Relaxed structures: SrZrO3/K0.5Na0.5Ta0.5Nb0.5O3 on KNbO3(001)

Each layer is strained to the substrate's lattice, and an alloy is one ordered cell. In a superlattice, the layers' middles were held while the interfaces relaxed.

Bulk K0.5Na0.5Ta0.5Nb0.5O3, strained in its (001) plane, started from a⁻a⁻c⁻ tilts (K0.5Na0.5Ta0.5Nb0.5O3), relaxed in r2SCAN:
{"group": "P4_2/mmc", "cell": {"a": 5.652, "c": 7.92}, "sites": [["K", "2f", 0.5, 0.5, 0.25], ["Na", "2e", 0, 0, 0.25], ["Nb", "2d", 0, 0.5, 0.5], ["O", "4i", 0, 0.5, 0.25], ["O", "8q", 0.2476, 0.2481, 0], ["Ta", "2c", 0, 0.5, 0]]}

A superlattice of the two layers (5 K, 6 Na, 5 Nb, 72 O, 13 Sr, 6 Ta and 13 Zr atoms), relaxed in r2SCAN:
120
Lattice="5.652 0 0 0 5.652 0 -0.0015 -0.0655 49.2407" pbc="T T T"
O 4.543 4.017 0.03
O 0.065 0.08 1.938
O 2.663 2.787 2.029
K 2.877 5.636 1.981
Na 0.148 2.821 2.096
O 4.228 1.418 3.946
O 4.239 4.226 3.902
Nb 0.115 0.01 3.966
O 1.37 1.431 4.025
Ta 2.941 2.825 3.951
O 1.377 4.24 3.972
K 2.86 0.001 5.946
O 2.794 2.842 5.943
O 5.627 5.637 5.939
Na 0.133 2.836 5.982
Ta -0.001 0 7.92
O 1.4 1.423 7.918
O 4.253 1.425 7.92
Nb 2.825 2.826 7.92
O 1.398 4.228 7.92
O 4.251 4.229 7.922
O 0 0.002 9.9
K 2.825 0 9.9
Na -0.001 2.826 9.9
O 2.824 2.825 9.9
Nb -0.001 0 11.88
O 1.402 1.426 11.882
O 4.25 1.428 11.88
Ta 2.825 2.826 11.88
O 1.401 4.225 11.88
O 4.248 4.227 11.878
K 2.825 0 13.86
O 5.65 -0.001 13.86
O 2.827 2.827 13.86
Na 5.651 2.826 13.86
Ta 0.091 0.026 15.844
O 1.358 1.444 15.79
Nb 2.914 2.836 15.849
O 1.377 4.24 15.837
O 4.214 1.414 15.854
O 4.232 4.221 15.891
O 0.059 0.038 17.831
K 2.85 0.019 17.801
O 2.687 2.768 17.821
Na 0.141 2.963 17.757
O 4.376 4.086 19.624
Nb 5.65 0.099 19.829
O 4.122 1.266 19.813
Ta 2.879 2.93 19.812
O 1.555 4.33 19.883
O 1.343 1.463 19.988
O 5.476 5.465 21.74
Sr 2.79 0.106 21.848
O 3.042 2.894 21.751
Na 5.607 2.977 21.901
O 1.082 1.747 23.644
O 1.756 4.606 23.839
Zr 5.644 0.019 23.898
O 3.885 1.081 23.936
Zr 2.814 2.845 23.893
O 4.527 3.956 24.143
Sr 2.814 0.001 25.974
O 0.17 0.121 25.991
O 2.633 2.72 25.992
Sr 0.024 2.803 26.003
O 3.904 4.562 27.96
Zr 0.01 -0.008 28.108
O 4.598 1.757 28.059
Zr 2.822 2.802 28.106
O 1.058 3.869 28.161
O 1.781 1.032 28.252
O 2.945 2.849 30.223
Sr 5.633 2.813 30.221
Sr 2.867 5.611 30.229
O 5.515 5.605 30.223
Zr -0.002 -0.025 32.342
O 1.051 1.749 32.269
Zr 2.824 2.801 32.342
O 1.772 4.575 32.269
O 3.877 1.027 32.415
O 4.598 3.853 32.415
O 0.115 -0.03 34.454
Sr 2.799 -0.03 34.454
Sr 0.024 2.796 34.454
O 2.708 2.796 34.454
O 4.598 1.739 36.494
O 3.877 4.565 36.494
Zr -0.002 -0.035 36.567
O 1.772 1.017 36.639
Zr 2.824 2.791 36.567
O 1.051 3.843 36.639
Sr 2.85 -0.04 38.679
O 5.534 -0.04 38.679
O 2.941 2.786 38.679
Sr 5.625 2.786 38.679
O 1.048 1.729 40.707
O 1.77 4.551 40.732
Zr 5.65 -0.044 40.794
O 3.874 1.001 40.847
Zr 2.824 2.776 40.793
O 4.595 3.835 40.883
O 0.125 -0.003 42.911
Sr 2.791 -0.038 42.899
O 2.716 2.719 42.903
Sr 0.018 2.76 42.914
O 3.879 4.545 44.888
O 4.6 1.708 44.994
Zr 2.83 2.77 45.017
O 1.05 3.815 45.05
Zr -0.001 5.586 45.021
O 1.763 1.002 45.142
Sr 5.646 2.768 47.144
O 2.963 2.864 47.109
O 5.536 5.48 47.15
Sr 2.848 5.567 47.125
O 1.22 1.463 48.971
O 1.59 4.39 49.034
O 4.096 1.085 49.067
Zr 2.852 2.751 49.211
Ta 0.016 5.569 49.212
